Relaxed crystal structures

Be7C2N2 (Fd-3m), relaxed in r2SCAN:
{"group": "Fd-3m", "origin": 2, "cell": {"a": 8.402}, "sites": [["N", "16c", 0, 0, 0], ["C", "16d", 0.5, 0.5, 0.5], ["Be", "48f", 0.3588, 0.125, 0.125], ["Be", "8b", 0.375, 0.375, 0.375]]}

Be5CN2 (P63mc), relaxed in r2SCAN:
{"group": "P6_3mc", "cell": {"a": 2.933, "c": 14.733}, "sites": [["N", "2a", 0, 0, 0], ["Be", "2a", 0, 0, 0.1083], ["N", "2b", "1/3", "2/3", 0.1689], ["Be", "2b", "1/3", "2/3", 0.7117], ["Be", "2b", "1/3", "2/3", 0.3022], ["C", "2b", "1/3", "2/3", 0.8347], ["Be", "2a", 0, 0, 0.3858], ["Be", "2b", "1/3", "2/3", 0.9857]]}

Sc2Be24C9N6 (P-31m), relaxed in r2SCAN:
{"group": "P-31m", "cell": {"a": 5.236, "c": 12.625}, "sites": [["Sc", "2c", "1/3", "2/3", 0], ["N", "6k", 0.3476, 0, 0.114], ["Be", "6k", 0.6833, 0, 0.1499], ["Be", "6k", 0.3416, 0, 0.2522], ["C", "6k", 0.669, 0, 0.3013], ["Be", "2e", 0, 0, 0.3497], ["Be", "4h", "1/3", "2/3", 0.3512], ["Be", "6k", 0.6683, 0, 0.4506], ["C", "1b", 0, 0, 0.5], ["C", "2d", "1/3", "2/3", 0.5]]}

BeCN2 (Cmc21), relaxed in r2SCAN:
{"group": "Cmc2_1", "cell": {"a": 2.97, "b": 9.578, "c": 4.25}, "sites": [["Be", "4a", 0, 0.2144, 0], ["C", "4a", 0, 0.0627, 0.4999], ["N", "4a", 0, 0.0557, 0.1732], ["N", "4a", 0, 0.1918, 0.616]]}

Be7C2N2 (P-4m2), relaxed in r2SCAN:
{"group": "P-4m2", "cell": {"a": 5.953, "c": 8.423}, "sites": [["N", "4h", 0.2576, 0.2576, 0], ["N", "2e", 0, 0, 0.2546], ["N", "2g", 0, 0.5, 0.7387], ["C", "2g", 0, 0.5, 0.2423], ["C", "2f", 0.5, 0.5, 0.2486], ["C", "4i", 0.2479, 0.2479, 0.5], ["Be", "4j", 0.2215, 0, 0.8918], ["Be", "4k", 0.2199, 0.5, 0.8743], ["Be", "4k", 0.2526, 0.5, 0.1225], ["Be", "4j", 0.2481, 0, 0.3607], ["Be", "4j", 0.2488, 0, 0.6271], ["Be", "4k", 0.2479, 0.5, 0.3717], ["Be", "4k", 0.2496, 0.5, 0.6212]]}

Be13C5N2 (C2), relaxed in r2SCAN:
{"group": "C2", "cell": {"a": 8.531, "b": 8.531, "c": 15.047, "beta": 98.15}, "sites": [["N", "4c", 0.2585, 0, 0], ["N", "2a", 0, 0.2586, 0], ["N", "2a", 0, 0.7415, 0], ["Be", "4c", 0.1267, 0.1118, 0.06], ["Be", "4c", 0.9033, 0.8883, 0.06], ["Be", "4c", 0.3781, 0.8604, 0.0709], ["Be", "4c", 0.1573, 0.6396, 0.0709], ["Be", "4c", 0.3942, 0.1232, 0.0695], ["Be", "4c", 0.1406, 0.3768, 0.0695], ["N", "4c", 0.0358, 0, 0.1433], ["N", "4c", 0.2868, 0.75, 0.147], ["C", "4c", 0.2841, 0.25, 0.1366], ["C", "4c", 0.5351, 0, 0.1404], ["Be", "4c", 0.1752, 0.8755, 0.2026], ["Be", "4c", 0.9261, 0.1245, 0.2026], ["Be", "4c", 0.1769, 0.1246, 0.209], ["Be", "4c", 0.9276, 0.8754, 0.209], ["Be", "4c", 0.4271, 0.1256, 0.2108], ["Be", "4c", 0.1783, 0.3745, 0.2108], ["Be", "4c", 0.4288, 0.8753, 0.2139], ["Be", "4c", 0.1782, 0.6246, 0.214], ["C", "4c", 0.3193, -0.0002, 0.2819], ["C", "4c", 0.8216, 0.0002, 0.2819], ["C", "4c", 0.0703, 0.2488, 0.2819], ["C", "4c", 0.0706, 0.7512, 0.2819], ["Be", "4c", 0.213, 0.8754, 0.3533], ["Be", "4c", 0.9637, 0.1246, 0.3534], ["Be", "4c", 0.2132, 0.1245, 0.3546], ["Be", "4c", 0.9642, 0.8755, 0.3547], ["Be", "4c", 0.4634, 0.1254, 0.3548], ["Be", "4c", 0.2141, 0.3747, 0.3549], ["Be", "4c", 0.4634, 0.8744, 0.3557], ["Be", "4c", 0.2145, 0.6256, 0.3558], ["C", "4c", 0.1069, 0, 0.4275], ["C", "4c", 0.3568, 0.75, 0.4274], ["C", "4c", 0.3568, 0.25, 0.4273], ["C", "4c", 0.6068, 0, 0.4272], ["Be", "2b", 0, 0.1248, 0.5], ["Be", "2b", 0, 0.3747, 0.5], ["Be", "2b", 0, 0.6252, 0.5], ["Be", "2b", 0, 0.8753, 0.5], ["Be", "4c", 0.2496, 0.125, 0.4996], ["Be", "4c", 0.2503, 0.375, 0.5005]]}

B9C2N9 (R3m), relaxed in r2SCAN:
{"group": "R3m", "cell": {"a": 2.549, "c": 62.597}, "sites": [["B", "3a", 0, 0, 0.9996], ["C", "3a", 0, 0, 0.0259], ["B", "3a", 0, 0, 0.1001], ["N", "3a", 0, 0, 0.1249], ["B", "3a", 0, 0, 0.1999], ["N", "3a", 0, 0, 0.2247], ["B", "3a", 0, 0, 0.2997], ["N", "3a", 0, 0, 0.3245], ["B", "3a", 0, 0, 0.4001], ["N", "3a", 0, 0, 0.425], ["B", "3a", 0, 0, 0.5], ["N", "3a", 0, 0, 0.5248], ["B", "3a", 0, 0, 0.5998], ["N", "3a", 0, 0, 0.6246], ["C", "3a", 0, 0, 0.7003], ["N", "3a", 0, 0, 0.7252], ["B", "3a", 0, 0, 0.8], ["N", "3a", 0, 0, 0.8249], ["B", "3a", 0, 0, 0.8998], ["N", "3a", 0, 0, 0.9247]]}

Be50C19N8 (P-31m), relaxed in r2SCAN:
{"group": "P-31m", "cell": {"a": 5.218, "c": 22.119}, "sites": [["C", "1a", 0, 0, 0], ["N", "2c", "1/3", "2/3", 0], ["Be", "6k", 0.3537, 0, 0.033], ["Be", "2e", 0, 0, 0.0816], ["N", "6k", 0.3142, 0, 0.1098], ["Be", "6k", 0.6428, 0, 0.1287], ["Be", "6k", 0.3243, 0, 0.1885], ["C", "6k", 0.6636, 0, 0.2161], ["Be", "2e", 0, 0, 0.2452], ["Be", "4h", "1/3", "2/3", 0.2442], ["Be", "6k", 0.6645, 0, 0.3016], ["C", "2e", 0, 0, 0.3295], ["C", "4h", "1/3", "2/3", 0.33], ["Be", "6k", 0.3333, 0, 0.358], ["Be", "2e", 0, 0, 0.4151], ["Be", "4h", "1/3", "2/3", 0.4151], ["C", "6k", 0.3332, 0, 0.4433], ["Be", "6k", 0.6667, 0, 0.4715]]}

Be13C5N2 (C2), relaxed in r2SCANh:
{"group": "C2", "cell": {"a": 8.503, "b": 8.503, "c": 14.997, "beta": 98.15}, "sites": [["N", "4c", 0.2586, 0, 0], ["N", "2a", 0, 0.2587, 0], ["N", "2a", 0, 0.7414, 0], ["Be", "4c", 0.1268, 0.1118, 0.0601], ["Be", "4c", 0.9032, 0.8882, 0.0601], ["Be", "4c", 0.3783, 0.8606, 0.0709], ["Be", "4c", 0.1571, 0.6394, 0.0709], ["Be", "4c", 0.3941, 0.1233, 0.0693], ["Be", "4c", 0.1406, 0.3768, 0.0693], ["N", "4c", 0.0358, 0, 0.1433], ["N", "4c", 0.2868, 0.75, 0.147], ["C", "4c", 0.2841, 0.25, 0.1366], ["C", "4c", 0.5351, 0, 0.1403], ["Be", "4c", 0.1752, 0.8755, 0.2028], ["Be", "4c", 0.9262, 0.1245, 0.2028], ["Be", "4c", 0.1767, 0.1245, 0.2089], ["Be", "4c", 0.9277, 0.8755, 0.2089], ["Be", "4c", 0.4271, 0.1256, 0.2107], ["Be", "4c", 0.1783, 0.3745, 0.2108], ["Be", "4c", 0.4286, 0.8751, 0.2137], ["Be", "4c", 0.1783, 0.6248, 0.2138], ["C", "4c", 0.3193, -0.0002, 0.2819], ["C", "4c", 0.8217, 0.0002, 0.2819], ["C", "4c", 0.0703, 0.2488, 0.2819], ["C", "4c", 0.0706, 0.7512, 0.2819], ["Be", "4c", 0.213, 0.8754, 0.3534], ["Be", "4c", 0.9637, 0.1246, 0.3535], ["Be", "4c", 0.2132, 0.1245, 0.3546], ["Be", "4c", 0.9641, 0.8755, 0.3547], ["Be", "4c", 0.4633, 0.1253, 0.3547], ["Be", "4c", 0.2141, 0.3747, 0.3549], ["Be", "4c", 0.4634, 0.8745, 0.3556], ["Be", "4c", 0.2145, 0.6255, 0.3557], ["C", "4c", 0.1069, 0, 0.4275], ["C", "4c", 0.3568, 0.75, 0.4274], ["C", "4c", 0.3568, 0.25, 0.4273], ["C", "4c", 0.6068, 0, 0.4272], ["Be", "2b", 0, 0.1248, 0.5], ["Be", "2b", 0, 0.3747, 0.5], ["Be", "2b", 0, 0.6252, 0.5], ["Be", "2b", 0, 0.8753, 0.5], ["Be", "4c", 0.2496, 0.125, 0.4996], ["Be", "4c", 0.2503, 0.375, 0.5004]]}

Be13C5N2 (Pnma), relaxed in r2SCAN:
{"group": "Pnma", "cell": {"a": 34.658, "b": 3.012, "c": 5.213}, "sites": [["Be", "4c", 0.0182, 0.25, 0.9167], ["C", "4c", 0.0362, 0.25, 0.5833], ["Be", "4c", 0.0543, 0.25, 0.2501], ["Be", "4c", 0.0905, 0.25, 0.5844], ["C", "4c", 0.1088, 0.25, 0.2506], ["Be", "4c", 0.1269, 0.25, 0.9146], ["Be", "4c", 0.1629, 0.25, 0.2457], ["C", "4c", 0.1811, 0.25, 0.9169], ["Be", "4c", 0.2032, 0.25, 0.5851], ["Be", "4c", 0.2442, 0.25, 0.9171], ["N", "4c", 0.2497, 0.25, 0.5828], ["Be", "4c", 0.9818, 0.25, 0.5834], ["C", "4c", 0.9638, 0.25, 0.9166], ["Be", "4c", 0.9458, 0.25, 0.25], ["Be", "4c", 0.9093, 0.25, 0.9177], ["C", "4c", 0.8915, 0.25, 0.2505], ["Be", "4c", 0.8738, 0.25, 0.5814], ["Be", "4c", 0.8363, 0.25, 0.2454], ["N", "4c", 0.8224, 0.25, 0.5833], ["Be", "4c", 0.797, 0.25, 0.9178]]}
